Relaxed surfaces of AgTe2NaSn (P4/nmm)

Miller indices refer to the conventional cell with roughly a = 4.5 Å, c = 13.9 Å. A slab's termination, or an adsorbate's site, needn't be the most stable one. Unless it was free, the lattice is the bulk crystal's, which may come from another functional.

A (001) slab (2 Ag, 2 Na, 2 Sn and 4 Te atoms), relaxed in r2SCAN+rVV10 with the first 4 atoms held:
10
Lattice="4.4906 0 0 0 4.4906 0 0 0 25.6325" pbc="T T F"
Te 3.368 3.368 11.64
Na 1.123 1.123 12.129
Sn 3.368 3.368 15.144
Te 1.123 1.123 15.211
Na 3.368 3.368 7.419
Te 1.123 1.123 7.877
Ag 3.368 1.123 9.766
Ag 1.123 3.368 9.766
Sn 1.123 1.123 18.132
Te 3.368 3.368 18.127

A (110) slab (16 Ag, 16 Na, 16 Sn and 32 Te atoms), relaxed in r2SCAN+rVV10:
80
Lattice="12.7013 0 0 0 13.8274 0 0 0 27.5213" pbc="T T F"
Ag 8.075 13.702 8.199
Ag 10.977 13.702 8.199
Te 9.526 2.088 8.297
Na 3.175 11.571 8.804
Na 0.098 2.222 8.916
Na 6.253 2.222 8.916
Te 9.526 8.279 8.946
Te 3.175 8.411 8.936
Te 3.175 1.827 8.953
Te 0.003 5.306 9.004
Te 6.348 5.306 9.004
Te 0.035 11.888 8.985
Te 6.316 11.888 8.985
Sn 0.062 8.322 9.125
Sn 6.289 8.322 9.125
Sn 3.175 4.941 9.189
Sn 9.526 5.336 9.199
Na 9.526 11.233 9.318
Ag 1.667 13.769 10.594
Ag 4.683 13.769 10.594
Ag 7.614 13.556 10.97
Ag 11.438 13.556 10.97
Na 9.526 2.204 11.791
Sn 3.175 8.431 11.846
Sn 9.526 8.342 11.929
Sn 0.002 5.262 11.968
Sn 6.348 5.262 11.968
Te 6.372 1.928 12.142
Te 12.68 1.928 12.142
Na 3.175 2.331 12.067
Te 3.175 5.378 12.111
Te 6.356 8.297 12.068
Te 12.696 8.297 12.068
Te 9.526 5.314 12.154
Te 3.175 11.913 12.227
Na 0.097 11.278 12.258
Na 6.254 11.278 12.258
Te 9.526 11.961 12.31
Ag 1.526 13.806 13.642
Ag 4.825 13.806 13.642
Ag 7.877 0.022 13.879
Ag 11.175 0.022 13.879
Te 3.175 1.867 15.211
Te 9.526 1.915 15.295
Na 6.448 2.549 15.263
Na 12.604 2.549 15.263
Te 9.526 8.45 15.411
Te 3.175 8.514 15.367
Te 0.022 11.9 15.379
Te 6.329 11.9 15.379
Te 0.005 5.53 15.453
Te 6.345 5.53 15.453
Na 9.526 11.497 15.454
Sn 3.175 5.485 15.592
Sn 6.353 8.565 15.553
Sn 12.699 8.565 15.553
Sn 9.526 5.397 15.675
Na 3.175 11.623 15.73
Ag 1.263 0.271 16.551
Ag 5.088 0.271 16.551
Ag 8.018 0.059 16.927
Ag 11.034 0.059 16.927
Na 3.175 2.595 18.203
Sn 3.175 8.492 18.323
Sn 9.526 8.887 18.332
Sn 6.412 5.505 18.396
Sn 12.639 5.505 18.396
Te 6.385 1.94 18.536
Te 12.667 1.94 18.536
Te 6.353 8.521 18.517
Te 12.699 8.521 18.517
Te 9.526 5.417 18.586
Te 3.175 5.548 18.575
Na 6.448 11.605 18.605
Na 12.604 11.605 18.605
Te 9.526 12.001 18.568
Na 9.526 2.256 18.717
Te 3.175 11.74 19.224
Ag 1.724 0.125 19.322
Ag 4.626 0.125 19.322

A (111) slab (8 Ag, 8 Na, 8 Sn and 16 Te atoms), relaxed in r2SCAN+rVV10 with the first 16 atoms held:
40
Lattice="6.3506 0 0 3.1753 14.1874 0 0 0 26.362" pbc="T T F"
Sn 3.175 4.172 11.289
Te 6.351 4.238 11.304
Ag 4.763 12.766 11.634
Ag 7.938 12.766 11.634
Te 3.175 7.107 11.963
Sn 6.351 7.173 11.978
Na 3.175 10.111 12.653
Te 6.351 10.588 12.762
Te 6.351 0.046 13.6
Na 3.175 0.523 13.709
Te 3.175 3.527 14.399
Sn 6.351 3.461 14.384
Ag 4.763 12.055 14.728
Ag 7.938 12.055 14.728
Te 6.351 6.396 15.058
Sn 3.175 6.462 15.073
Te 6.351 1.481 7.424
Na 3.175 1.818 7.39
Sn 6.351 4.577 8.345
Te 3.175 4.791 8.291
Ag 4.58 13.647 8.861
Ag 8.121 13.647 8.861
Sn 3.175 7.637 9.006
Te 6.351 7.728 9.023
Na 6.351 10.734 9.537
Te 3.175 11.306 9.551
Te 3.175 0.801 10.548
Na 6.351 1.34 10.722
Na 6.351 9.294 15.64
Te 3.175 9.833 15.814
Te 6.351 13.516 16.811
Na 3.175 14.088 16.824
Te 6.351 2.906 17.339
Sn 3.175 2.997 17.356
Ag 4.945 11.174 17.501
Ag 7.756 11.174 17.501
Sn 6.351 6.057 18.017
Te 3.175 5.843 18.071
Te 6.351 9.153 18.938
Na 3.175 8.816 18.972

A (112) slab (8 Ag, 8 Na, 8 Sn and 16 Te atoms), relaxed in r2SCAN+rVV10 with the first 16 atoms held:
40
Lattice="6.3506 0 0 0 15.2161 0 0 0 26.2241" pbc="T T F"
Ag 1.588 12.566 10.958
Ag 4.763 12.566 10.958
Na 0 9.759 11.416
Te 3.175 10.204 11.62
Sn 3.175 2.896 11.758
Te 0 2.957 11.786
Te 3.175 5.633 13.015
Sn 0 5.694 13.043
Te 0 13.602 13.181
Na 3.175 14.047 13.385
Ag 1.588 11.24 13.843
Ag 4.763 11.24 13.843
Na 3.175 8.433 14.301
Te 0 8.878 14.506
Sn 0 1.571 14.644
Te 3.175 1.632 14.672
Te 0 1.061 7.439
Na 3.175 1.397 7.483
Ag 1.398 13.975 8.41
Ag 4.953 13.975 8.41
Na 3.175 10.989 8.589
Te 0 11.538 8.599
Te 3.175 4.131 8.947
Sn 0 3.899 8.954
Sn 3.175 6.764 10.274
Te 0 6.868 10.303
Te 3.175 14.945 10.319
Na 0 0.243 10.618
Te 0 4.358 16.047
Te 3.175 12.23 16.208
Sn 3.175 4.719 16.282
Na 0 12.736 16.29
Ag 1.759 9.814 16.455
Ag 4.591 9.814 16.455
Sn 3.175 0.611 17.432
Na 0 7.203 17.376
Te 0 0.352 17.5
Te 3.175 7.584 17.588
Sn 0 3 18.651
Te 3.175 3.184 18.824
